Relaxed structures: Fm-3m TbTe(100) on Im-3m V(100)

4 cells of TbTe(100) on 9 of V(100), with [01-1] along [001]; the film is strained by +2.8% and +2.8% in the plane and −0.6% along its normal. The learned potential PET-MAD placed the film on the substrate, for up to three pairs of terminations. DFT then relaxed up to 6 Å on each side of the interface, with the rest of the substrate held and the rest of the film rigid, and the same atoms of each slab alone.

The interface (16 Tb, 16 Te and 72 V atoms), relaxed in r2SCAN+rVV10:
104
Lattice="8.9367 0 0 0 8.9367 0 0 0 35.84" pbc="T T F"
V 1.486 1.482 6.938
V 4.465 1.482 6.938
V 7.444 1.482 6.938
V 1.486 4.461 6.938
V 4.465 4.461 6.938
V 7.444 4.461 6.938
V 1.486 7.44 6.938
V 4.465 7.44 6.938
V 7.444 7.44 6.938
V -0.001 2.973 8.274
V 2.978 2.973 8.274
V 5.957 2.973 8.274
V -0.001 5.952 8.274
V 2.978 5.952 8.274
V 5.957 5.952 8.274
V -0.001 8.931 8.274
V 2.978 8.931 8.274
V 5.957 8.931 8.274
V 1.489 1.487 9.773
V 4.468 1.487 9.773
V 7.446 1.487 9.773
V 1.489 4.466 9.773
V 4.468 4.466 9.773
V 7.446 4.466 9.773
V 1.489 7.445 9.773
V 4.468 7.445 9.773
V 7.446 7.445 9.773
V 0 2.977 11.298
V 2.979 2.977 11.298
V 5.958 2.977 11.298
V 0 5.956 11.298
V 2.979 5.956 11.298
V 5.958 5.956 11.298
V 0 8.935 11.298
V 2.979 8.935 11.298
V 5.958 8.935 11.298
V 1.503 1.474 12.668
V 7.425 1.481 12.701
V 1.497 4.491 12.702
V 7.422 4.493 12.733
V 4.475 1.488 12.783
V 4.473 4.454 12.792
V 1.49 7.44 12.784
V 4.49 7.425 12.788
V 7.462 7.442 12.792
V 8.892 3.025 14.101
V 3.041 2.992 14.211
V 8.924 8.876 14.212
V 5.885 2.984 14.27
V 3.033 5.976 14.318
V 8.932 6.032 14.27
V 3.068 8.848 14.295
V 5.94 8.883 14.316
V 5.942 5.974 14.364
V 1.515 1.466 15.536
V 7.414 1.471 15.589
V 1.51 4.505 15.589
V 7.402 4.516 15.639
V 4.478 1.484 15.866
V 1.496 7.439 15.866
V 4.516 7.401 15.917
V 4.458 4.376 15.953
V 7.541 7.459 15.953
V 8.85 3.07 16.949
V 2.945 0.036 17.023
V 6.141 0.051 17.096
V 2.928 5.778 17.097
V 6.069 5.849 17.132
V 0.193 0.565 17.17
V 2.417 2.788 17.169
V 6.422 2.832 17.339
V 0.148 5.5 17.343
Tb 4.142 3.539 19.381
Tb 8.38 7.78 19.388
Te 2.073 0.909 19.466
Tb 4.412 7.508 19.483
Te 6.266 1.162 19.629
Te 1.822 5.654 19.629
Tb 8.842 3.077 19.736
Te 6.62 5.301 19.676
Tb 1.932 1.041 22.576
Tb 6.386 1.036 22.624
Te 4.157 3.276 22.641
Tb 1.942 5.533 22.625
Tb 6.362 5.551 22.61
Te 8.634 7.751 22.642
Te 4.149 7.77 22.671
Te 8.628 3.29 22.768
Te 1.917 1.06 25.598
Te 6.385 1.06 25.598
Te 1.917 5.529 25.598
Te 6.385 5.529 25.598
Tb 4.149 3.293 25.872
Tb 8.617 3.293 25.872
Tb 4.149 7.762 25.872
Tb 8.617 7.762 25.872
Tb 1.901 1.046 28.497
Tb 6.369 1.046 28.497
Tb 1.901 5.514 28.497
Tb 6.369 5.514 28.497
Te 4.136 3.278 28.993
Te 8.604 3.278 28.993
Te 4.136 7.747 28.993
Te 8.604 7.747 28.993

The strained slab of Fm-3m TbTe(100) alone (16 Tb and 16 Te atoms), relaxed in r2SCAN+rVV10:
32
Lattice="8.9367 0 0 0 8.9367 0 0 0 23.04" pbc="T T F"
Te 2.007 0.974 6.713
Te 6.566 0.974 6.713
Te 2.098 5.442 6.715
Te 6.476 5.442 6.715
Tb 8.755 3.271 7.249
Tb 4.286 7.741 7.249
Tb 4.287 3.143 7.251
Tb 8.755 7.614 7.251
Tb 2.174 0.978 9.821
Tb 6.405 0.977 9.821
Tb 1.935 5.445 9.824
Tb 6.642 5.447 9.824
Te 8.757 3.115 10.157
Te 4.29 3.309 10.158
Te 4.289 7.583 10.157
Te 8.758 7.777 10.158
Te 2.057 0.98 12.944
Te 6.526 0.98 12.944
Te 2.057 5.448 12.944
Te 6.526 5.448 12.944
Tb 4.29 3.213 13.218
Tb 8.758 3.213 13.218
Tb 4.29 7.681 13.218
Tb 8.758 7.681 13.218
Tb 2.041 0.965 15.843
Tb 6.509 0.965 15.843
Tb 2.041 5.433 15.843
Tb 6.509 5.433 15.843
Te 4.276 3.198 16.339
Te 8.745 3.198 16.339
Te 4.276 7.666 16.339
Te 8.745 7.666 16.339
